Relaxed structures from a DFT study of these cases:
- solid Nb(acac)(OEt)4; molecular crystal, 4 formula units per primitive cell, hypothetical packing copied from the Ta analogue
- gaseous Nb(acac)(OEt)4; 4 formula units per primitive cell, hypothetical packing copied from the Ta analogue

They can include metastable forms, forms that only their symmetry keeps from distorting, and reference structures, such as a clean host or a free molecule. Many lattices were held, and may come from another functional.

The crystal (NbC13H27O6), relaxed in rev-vdW-DF2 with the lattice free:
{"group": "P2_1/c", "cell": {"a": 8.319, "b": 14.825, "c": 16.285, "beta": 120.14}, "sites": [["C", "4e", 0.0381, 0.5417, 0.2951], ["C", "4e", 0.0845, 0.0043, 0.8794], ["C", "4e", 0.0864, 0.0087, 0.2959], ["C", "4e", 0.1231, 0.0614, 0.3822], ["C", "4e", 0.1654, 0.6513, 0.0084], ["C", "4e", 0.1802, 0.7477, 0.0427], ["C", "4e", 0.189, 0.1857, 0.7714], ["C", "4e", 0.2288, 0.5336, 0.4734], ["C", "4e", 0.3018, 0.2353, 0.2678], ["C", "4e", 0.3473, 0.2181, 0.03], ["C", "4e", 0.3986, 0.0051, 0.2271], ["C", "4e", 0.4166, 0.5255, 0.2664], ["C", "4e", 0.4661, 0.2013, 0.5837], ["H", "4e", 0.0289, 0.6224, 0.9894], ["H", "4e", 0.0551, 0.0271, 0.4169], ["H", "4e", 0.0678, 0.7105, 0.4871], ["H", "4e", 0.0699, 0.1307, 0.3647], ["H", "4e", 0.1048, 0.6065, 0.3004], ["H", "4e", 0.1417, 0.1425, 0.7078], ["H", "4e", 0.1661, 0.5489, 0.5176], ["H", "4e", 0.1811, 0.6491, 0.9452], ["H", "4e", 0.2153, 0.1924, 0.2057], ["H", "4e", 0.2173, 0.2397, 0.9669], ["H", "4e", 0.2734, 0.0616, 0.4337], ["H", "4e", 0.2744, 0.6087, 0.0641], ["H", "4e", 0.2757, 0.143, 0.8343], ["H", "4e", 0.2835, 0.0383, 0.1638], ["H", "4e", 0.2925, 0.5951, 0.4648], ["H", "4e", 0.3014, 0.0056, 0.7023], ["H", "4e", 0.3114, 0.1781, 0.0755], ["H", "4e", 0.3145, 0.7221, 0.5584], ["H", "4e", 0.3371, 0.0177, 0.0118], ["H", "4e", 0.3541, 0.1934, 0.3321], ["H", "4e", 0.3909, 0.1562, 0.6076], ["H", "4e", 0.3928, 0.5989, 0.263], ["H", "4e", 0.3971, 0.0329, 0.29], ["H", "4e", 0.4131, 0.0013, 0.8285], ["H", "4e", 0.4214, 0.2397, 0.7628], ["H", "4e", 0.4227, 0.174, 0.0061], ["H", "4e", 0.4985, 0.6607, 0.9622], ["Nb", "4e", 0.1826, 0.6701, 0.7227], ["O", "4e", 0.011, 0.0798, 0.8831], ["O", "4e", 0.0321, 0.2162, 0.7756], ["O", "4e", 0.1667, 0.7483, 0.626], ["O", "4e", 0.1723, 0.5675, 0.8118], ["O", "4e", 0.3643, 0.5888, 0.7219], ["O", "4e", 0.3659, 0.7297, 0.8356]]}

A free molecule (13 C, 27 H, 1 Nb and 6 O atoms), relaxed in rev-vdW-DF2:
47
pbc="F F F"
H -0.657 0.989 3.901
H -2.318 -0.645 4.17
H -2.098 -2.051 3.077
H -3.341 -0.848 2.71
H 0.981 2.667 3.886
H 1.051 3.562 2.332
H 2.291 2.355 2.699
H -3.868 3.829 -0.276
H -3.907 2.505 -1.476
H -2.651 3.766 -1.584
H 3.177 -3.001 1.907
H 3.549 -2.246 0.33
H 2.293 -3.507 0.438
H -1.166 -4.231 -3.206
H -0.165 -2.831 -3.687
H -1.944 -2.717 -3.751
H -2.935 1.722 0.713
H -1.677 2.985 0.605
H 2.143 -0.722 1.763
H 0.886 -1.984 1.872
H -0.259 -3.045 -1.18
H -2.045 -2.94 -1.24
H 2.505 -0.151 -3.917
H 3.933 0.887 -3.644
H 2.372 1.616 -4.123
H 2.808 1.932 -1.657
H 2.931 0.158 -1.454
O -1.311 -0.562 1.033
O 0.638 1.395 0.865
O -1.538 1.465 -0.776
O 1.129 -1.123 0.016
O -1.036 -1.217 -1.72
O 1.058 0.885 -1.9
C -0.542 0.784 2.837
C -1.346 -0.22 2.269
C 0.402 1.535 2.119
C -2.329 -0.976 3.124
C 1.221 2.588 2.818
C -3.246 3.157 -0.887
C 2.741 -2.648 0.959
C -1.097 -3.132 -3.186
C -2.335 2.326 0.004
C 1.69 -1.579 1.225
C -1.114 -2.63 -1.75
C 2.84 0.82 -3.525
C 2.462 0.96 -2.058
Nb -0.181 0.122 -0.675

A free molecule (13 C, 27 H, 1 Nb and 6 O atoms), relaxed in rev-vdW-DF2:
47
pbc="F F F"
H -0.859 -3.527 -0.049
H -2.397 -3.419 -1.823
H -2.035 -2.126 -3.016
H -3.317 -1.88 -1.821
H 0.62 -3.875 1.739
H 0.682 -2.476 2.861
H 2.02 -2.753 1.737
H -2.37 -0.268 3.909
H -1.651 1.355 3.699
H -0.696 -0.094 3.294
H 3.933 -0.403 -1.46
H 3.548 -2.053 -2.026
H 2.937 -1.479 -0.446
H -2.202 2.54 -3.599
H -3.757 2.873 -2.783
H -2.912 1.318 -2.51
H -3.247 0.835 1.828
H -2.314 -0.63 1.428
H 1.13 -1.453 -2.22
H 2.125 -0.346 -3.201
H -2.595 2.866 -0.55
H -1.883 4.094 -1.64
H 4.272 1.376 2.242
H 2.882 0.269 2.017
H 2.709 1.722 3.037
H 3.213 1.723 -0.013
H 3.04 3.181 1.008
O -1.183 -0.421 -1.193
O 0.588 -0.687 0.903
O -1.391 1.173 1.029
O 1.367 0.459 -1.485
O -0.746 2.42 -1.337
O 1.335 2.081 0.747
C -0.654 -2.458 -0.086
C -1.335 -1.686 -1.043
C 0.261 -1.926 0.838
C -2.325 -2.335 -1.974
C 0.926 -2.826 1.846
C -1.706 0.341 3.275
C 3.154 -1.18 -1.482
C -2.77 2.397 -2.668
C -2.233 0.391 1.847
C 1.896 -0.655 -2.164
C -2.026 3.009 -1.489
C 3.178 1.322 2.125
C 2.741 2.122 0.906
Nb 0.049 1.087 -0.239
